Relaxed surfaces of CsPaO3 (C2/m)

Miller indices refer to the conventional cell with roughly a = 10.5 Å, b = 9.3 Å, c = 8.8 Å, beta = 95.1°. A slab's termination, or an adsorbate's site, needn't be the most stable one. Unless it was free, the lattice is the bulk crystal's, which may come from another functional.

A (001) slab (8 Cs, 24 O and 8 Pa atoms), relaxed in r2SCAN:
40
Lattice="7.18 0 0 -0.825 7.1325 0 0 0 33.5647" pbc="T T F"
Cs 0.887 1.745 8.678
O 1.959 4.334 9.017
Cs 4.494 2.396 10.428
O 2.241 0.122 10.628
O 6.443 4.783 10.68
Pa 1.486 5.003 10.799
O 1.519 2.881 11.53
O 3.519 5.104 11.668
O 6.52 0.588 12.148
Pa 1.583 0.99 12.504
Pa 5.475 5.427 12.465
O 0.545 5.871 12.781
O 3.507 1.286 13.383
O 5.523 3.525 13.455
Pa 5.584 1.424 14.143
O 0.626 1.564 14.328
O 4.814 6.326 14.286
Cs 2.356 4.245 14.559
O 5.13 1.799 16.041
Cs 5.52 4.725 16.738
Cs 2.296 1.105 16.827
O 2.687 4.031 17.524
Cs 5.461 1.586 19.005
O 0.011 4.266 19.236
O 2.177 6.636 19.278
Pa 2.232 4.406 19.421
O 2.294 2.306 20.11
O 4.31 4.544 20.181
O -0.733 7.092 20.784
Pa 2.342 0.403 21.099
Pa 6.233 4.84 21.061
O 1.296 5.242 21.417
O 4.298 0.726 21.897
O 6.298 2.949 22.035
Pa 6.331 0.827 22.765
O 1.373 1.047 22.884
O 5.575 5.708 22.937
Cs 3.322 3.435 23.137
O 5.857 1.496 24.548
Cs -0.251 4.085 24.887

A (11-1) slab (8 Cs, 24 O and 8 Pa atoms), relaxed in r2SCAN:
40
Lattice="7.18 0 0 0.0941 10.7627 0 0 0 28.4737" pbc="T T F"
O 5.774 4.811 8.439
Cs 5.025 7.676 8.993
Cs 2.044 1.248 9.167
O 4.801 2.147 9.899
Pa 5.603 4.148 10.23
O 0.773 3.603 10.578
O 3.689 5.264 10.573
O 4.433 9.985 10.836
O 6.723 5.995 10.939
Pa 1.645 5.59 11.181
O 7.087 0.725 11.737
Pa 4.843 0.925 11.718
O 2.073 7.293 12.005
O 2.742 1.633 12.143
O 5.772 3.022 12.267
Pa 0.81 2.445 12.576
Cs 4.943 7.614 12.769
O 1.561 4.421 13.004
Cs 1.723 9.656 13.593
O 4.863 0.152 13.804
O 0.761 2.02 14.67
Cs 3.996 3.279 14.881
O 4.157 8.514 15.47
Cs 0.775 5.321 15.705
Pa 4.908 10.49 15.898
O 7.126 9.913 16.207
O 2.882 0.539 16.331
O 3.646 5.642 16.468
O 5.717 1.447 16.737
Pa 0.782 1.248 16.756
Pa 4.074 7.345 17.292
O 6.176 6.94 17.535
O 1.286 2.951 17.638
O 2.029 7.671 17.901
O 4.945 9.332 17.896
Pa 0.115 8.787 18.244
O 0.823 0.026 18.575
Cs 3.581 0.924 19.307
Cs 0.694 5.259 19.481
O 7.124 8.124 20.035

A (021) slab (12 Cs, 36 O and 12 Pa atoms), relaxed in r2SCAN with the first 24 atoms held:
60
Lattice="10.7631 0 0 -4.3651 9.7928 0 0 0 29.204" pbc="T T F"
O -0.763 4.572 12.365
Cs 5.419 3.487 12.48
Cs 3.201 8.368 12.549
O -1.381 7.283 12.664
O 7.068 5.966 13.048
Pa 1.335 4.117 13.327
O 6.587 9.023 13.368
Cs 3.397 0.348 13.521
Pa -1.886 5.564 14.118
O 0.691 2.234 14.303
O 3.086 4.273 14.251
O 8.571 0.767 14.386
O 0.111 5.246 14.818
O 7.992 3.779 14.901
O 5.596 1.74 14.953
Pa -0.195 0.449 15.086
Cs 5.286 5.665 15.683
O -2.27 6.784 15.836
Pa 7.347 1.897 15.877
O 1.614 0.047 16.156
O 5.698 8.523 16.54
Cs 3.264 2.526 16.724
Cs 1.116 7.438 16.655
O 9.445 1.442 16.839
Cs -3.459 8.51 8.054
O 3.426 0.041 8.534
O 0.906 1.912 8.869
O 0.783 7.196 9.119
Pa 0.955 9.413 9.347
Cs 3.53 6.234 9.411
O 2.876 9.447 9.663
Pa 2.489 1.596 9.926
O -2.109 6.783 10.192
O 4.591 1.545 10.307
O 5.646 7.629 10.67
O -2.752 9.686 10.913
Pa -0.176 6.529 10.963
Cs 9.599 1.561 11.172
O 0.467 8.597 11.246
O 2.125 2.922 11.626
Pa -3.443 7.76 11.739
O 1.601 5.915 11.898
O 7.081 0.099 17.306
Pa -3.003 8.046 17.465
O 6.558 3.091 17.578
Cs -0.917 4.452 18.032
O 3.851 7.209 17.958
Pa 4.493 9.277 18.241
O 7.069 6.121 18.291
O -1.329 8.177 18.534
O 4.091 4.468 18.897
O 6.426 9.023 19.012
Pa 6.193 4.417 19.278
O 1.441 6.359 19.541
Cs 0.787 9.572 19.793
Pa 3.362 6.393 19.857
O 3.534 8.61 20.085
O 7.776 4.101 20.335
O 5.256 5.972 20.67
Cs -2.987 7.296 21.15
